Relaxed structures: Pt(001) on Ga2O3(01−12) (corundum structure)

The metal film is strained to fit the substrate, and the learned potential PET-MAD placed it. DFT then relaxed the substrate's upper half and the film's two nearest planes, with the rest of the film rigid.

The substrate's slab alone (48 Ga and 72 O atoms), relaxed in r2SCAN+rVV10:
120
Lattice="9.949 0 0 0 10.6219 0 0 0 28.2294" pbc="T T F"
O 0.739 1.563 5.5
O 5.713 1.563 5.5
O 1.745 4.218 5.5
O 6.72 4.218 5.5
O 0.739 6.874 5.5
O 5.713 6.874 5.5
O 1.745 9.529 5.5
O 6.72 9.529 5.5
Ga 2.321 0.678 5.912
Ga 7.296 0.678 5.912
Ga 0.163 3.334 5.912
Ga 5.137 3.334 5.912
Ga 2.321 5.989 5.912
Ga 7.296 5.989 5.912
Ga 0.163 8.645 5.912
Ga 5.137 8.645 5.912
O 3.449 2.147 6.481
O 8.423 2.147 6.481
O 4.01 4.802 6.48
O 8.984 4.802 6.48
O 3.449 7.458 6.481
O 8.423 7.458 6.481
O 4.01 10.113 6.48
O 8.984 10.113 6.48
Ga 4.936 0.983 7.292
Ga 9.91 0.983 7.292
Ga 2.523 3.638 7.292
Ga 7.498 3.638 7.292
Ga 4.936 6.294 7.292
Ga 9.91 6.294 7.292
Ga 2.523 8.949 7.292
Ga 7.498 8.949 7.292
O 1.711 0.244 7.727
O 6.685 0.244 7.727
O 0.774 2.899 7.727
O 5.748 2.899 7.727
O 1.711 5.555 7.727
O 6.685 5.555 7.727
O 0.774 8.21 7.727
O 5.748 8.21 7.727
O 4.207 1.14 9.079
O 9.181 1.14 9.079
O 3.253 3.795 9.079
O 8.228 3.795 9.079
O 4.207 6.451 9.079
O 9.181 6.451 9.079
O 3.253 9.106 9.079
O 8.228 9.106 9.079
Ga 2.483 0.375 9.455
Ga 7.458 0.375 9.455
Ga 0.002 3.031 9.455
Ga 4.977 3.031 9.455
Ga 2.483 5.686 9.455
Ga 7.458 5.686 9.455
Ga 0.002 8.342 9.455
Ga 4.977 8.342 9.455
O 1.51 1.841 10.206
O 6.485 1.841 10.206
O 0.977 4.496 10.206
O 5.951 4.496 10.206
O 1.51 7.152 10.206
O 6.485 7.152 10.206
O 0.977 9.807 10.206
O 5.951 9.807 10.206
Ga 0.002 0.653 10.953
Ga 4.977 0.653 10.953
Ga 2.483 3.308 10.954
Ga 7.457 3.308 10.954
Ga 0.002 5.964 10.953
Ga 4.977 5.964 10.953
Ga 2.483 8.62 10.954
Ga 7.457 8.62 10.954
O 4.207 2.545 11.328
O 9.181 2.545 11.328
O 3.253 5.2 11.328
O 8.228 5.2 11.328
O 4.207 7.856 11.328
O 9.181 7.856 11.328
O 3.253 10.511 11.328
O 8.228 10.511 11.328
O 0.773 0.784 12.68
O 5.747 0.784 12.68
O 1.711 3.44 12.68
O 6.686 3.44 12.68
O 0.773 6.096 12.68
O 5.747 6.096 12.68
O 1.711 8.751 12.68
O 6.686 8.751 12.68
Ga 2.522 0.047 13.114
Ga 7.497 0.047 13.114
Ga 4.935 2.702 13.114
Ga 9.91 2.702 13.114
Ga 2.522 5.358 13.114
Ga 7.497 5.358 13.114
Ga 4.935 8.013 13.114
Ga 9.91 8.013 13.114
O 3.448 1.538 13.925
O 8.423 1.538 13.925
O 4.009 4.193 13.926
O 8.983 4.193 13.926
O 3.448 6.849 13.925
O 8.423 6.849 13.925
O 4.009 9.504 13.926
O 8.983 9.504 13.926
Ga 0.162 0.351 14.493
Ga 5.136 0.351 14.493
Ga 2.321 3.007 14.493
Ga 7.296 3.007 14.493
Ga 0.162 5.662 14.493
Ga 5.136 5.662 14.493
Ga 2.321 8.318 14.493
Ga 7.296 8.318 14.493
O 0.737 2.124 14.905
O 5.712 2.124 14.905
O 1.745 4.779 14.905
O 6.72 4.779 14.905
O 0.737 7.435 14.905
O 5.712 7.435 14.905
O 1.745 10.09 14.905
O 6.72 10.09 14.905

The strained film alone (52 Pt atoms), relaxed in r2SCAN+rVV10:
52
Lattice="9.949 0 0 0 10.6219 0 0 0 28.2294" pbc="T T F"
Pt 2.319 0.58 17.451
Pt 6.145 1.397 17.451
Pt 0.023 2.215 17.451
Pt 3.849 3.032 17.451
Pt 7.676 3.849 17.451
Pt 1.553 4.666 17.451
Pt 5.38 5.483 17.451
Pt 9.206 6.3 17.451
Pt 3.084 7.117 17.451
Pt 6.911 7.934 17.451
Pt 0.788 8.751 17.451
Pt 4.615 9.568 17.451
Pt 8.441 10.385 17.451
Pt 0.406 0.173 19.279
Pt 4.233 0.99 19.279
Pt 8.059 1.807 19.279
Pt 1.937 2.624 19.279
Pt 5.763 3.441 19.279
Pt 9.59 4.259 19.279
Pt 3.467 5.076 19.279
Pt 7.294 5.893 19.279
Pt 1.171 6.71 19.279
Pt 4.998 7.527 19.279
Pt 8.824 8.344 19.279
Pt 2.702 9.161 19.279
Pt 6.529 9.978 19.279
Pt 2.321 0.584 21.12
Pt 6.147 1.401 21.12
Pt 0.025 2.218 21.12
Pt 3.852 3.035 21.12
Pt 7.678 3.852 21.12
Pt 1.556 4.67 21.12
Pt 5.382 5.487 21.12
Pt 9.209 6.304 21.12
Pt 3.086 7.121 21.12
Pt 6.913 7.938 21.12
Pt 0.79 8.755 21.12
Pt 4.617 9.572 21.12
Pt 8.443 10.389 21.12
Pt 0.408 0.176 23.083
Pt 4.234 0.993 23.083
Pt 8.061 1.81 23.083
Pt 1.938 2.627 23.083
Pt 5.765 3.444 23.083
Pt 9.591 4.261 23.083
Pt 3.469 5.078 23.083
Pt 7.295 5.895 23.083
Pt 1.173 6.712 23.083
Pt 5 7.529 23.083
Pt 8.826 8.346 23.083
Pt 2.704 9.163 23.083
Pt 6.53 9.98 23.083
